Relaxed point defects in Zr5Sn3In12 (I4/m)

Each is one defect in a periodic cell, named by the atoms that it adds and removes. Nearby atoms may have rearranged, and its site needn't be the most stable one. Unless it was free, the lattice is the bulk crystal's, which may come from another functional.

One interstitial H atom (HIn24Sn6Zr10), relaxed in LDA with the lattice free:
41
Lattice="-9.4166 0 -0.0001 0 -9.4166 0 -0.0001 0 9.5993" pbc="T T T"
In -2.83 -8.45 0.011
Zr -5.652 -7.557 0.025
In -8.487 -6.632 0.011
Zr -1.905 -5.615 0.025
Sn -4.75 -4.713 0.024
Zr -7.594 -3.811 0.025
In -1.012 -2.794 0.011
Zr -3.847 -1.868 0.025
In -6.669 -0.975 0.011
Zr -0.041 -0.005 0.044
In -7.588 -8.46 2.408
In -1.003 -7.552 2.408
In -3.787 -6.579 2.433
In -6.616 -5.675 2.433
Sn -0.041 -4.713 2.421
In -2.883 -3.751 2.433
In -5.712 -2.846 2.433
In -8.497 -1.874 2.408
In -1.911 -0.966 2.408
Sn -4.75 -0.005 2.421
Zr -2.863 -8.523 4.846
In -5.704 -7.498 4.787
Zr -8.559 -6.599 4.846
In -1.965 -5.667 4.787
Zr -4.75 -4.713 4.821
In -7.534 -3.759 4.787
Zr -0.94 -2.827 4.846
In -3.796 -1.928 4.787
Zr -6.636 -0.903 4.846
Sn -0.041 -0.005 4.823
In -7.524 -8.41 7.216
In -1.053 -7.487 7.216
In -3.832 -6.582 7.203
In -6.619 -5.63 7.203
Sn -0.041 -4.713 7.221
In -2.881 -3.795 7.203
In -5.667 -2.844 7.203
In -8.447 -1.939 7.216
In -1.975 -1.016 7.216
Sn -4.75 -0.005 7.221
H -0.041 -0.005 7.73
